Relaxed structures from a DFT study of gaseous Rh(OAc)2; name: bis(acetato)rhodium

They can include metastable forms and fragments. An ion may have rearranged or come apart. Learned potentials proposed many of the starting structures.

The neutral form of Rh(OAc)2 (4 C, 6 H, 4 O and 1 Rh atoms, doublet), relaxed in ωB97X-D3(BJ):
15
pbc="F F F"
Rh -0.001 -0.001 0.001
O 0.312 1.981 0.516
C -0.572 1.89 1.428
C -0.896 3.041 2.329
O -1.146 0.76 1.551
H -0.721 3.992 1.808
H -0.227 2.996 3.203
H -1.933 2.969 2.681
O -0.32 -1.981 -0.519
C 0.569 -1.892 -1.427
C 0.895 -3.042 -2.329
O 1.148 -0.763 -1.545
H 0.647 -3.992 -1.839
H 0.289 -2.948 -3.244
H 1.955 -3.01 -2.614

The cation of Rh(OAc)2 (4 C, 6 H, 4 O and 1 Rh atoms, charge +1, singlet), relaxed in ωB97X-D3(BJ):
15
pbc="F F F"
Rh -0.362 -1.174 -0.718
O -1.249 -0.124 0.635
C -1.042 -1.021 1.558
C -1.471 -0.824 2.958
O -0.423 -2.036 1.109
H -1.643 -1.798 3.435
H -2.367 -0.19 2.997
H -0.653 -0.309 3.488
O -0.204 0.014 -2.345
C 0.879 0.491 -1.881
C 1.694 1.546 -2.516
O 1.201 -0.044 -0.736
H 2.75 1.438 -2.233
H 1.562 1.513 -3.606
H 1.328 2.519 -2.145

The anion of Rh(OAc)2 (4 C, 6 H, 4 O and 1 Rh atoms, charge -1, singlet), relaxed in ωB97X-D3(BJ):
15
pbc="F F F"
Rh 0.001 0 0
O 0.316 2.046 0.566
C -0.582 1.926 1.448
C -0.904 3.087 2.369
O -1.192 0.826 1.582
H -0.664 4.042 1.88
H -0.289 2.999 3.28
H -1.962 3.059 2.665
O -0.312 -2.047 -0.564
C 0.584 -1.925 -1.448
C 0.903 -3.087 -2.369
O 1.193 -0.825 -1.583
H 0.685 -4.043 -1.871
H 0.269 -3.012 -3.268
H 1.955 -3.047 -2.686
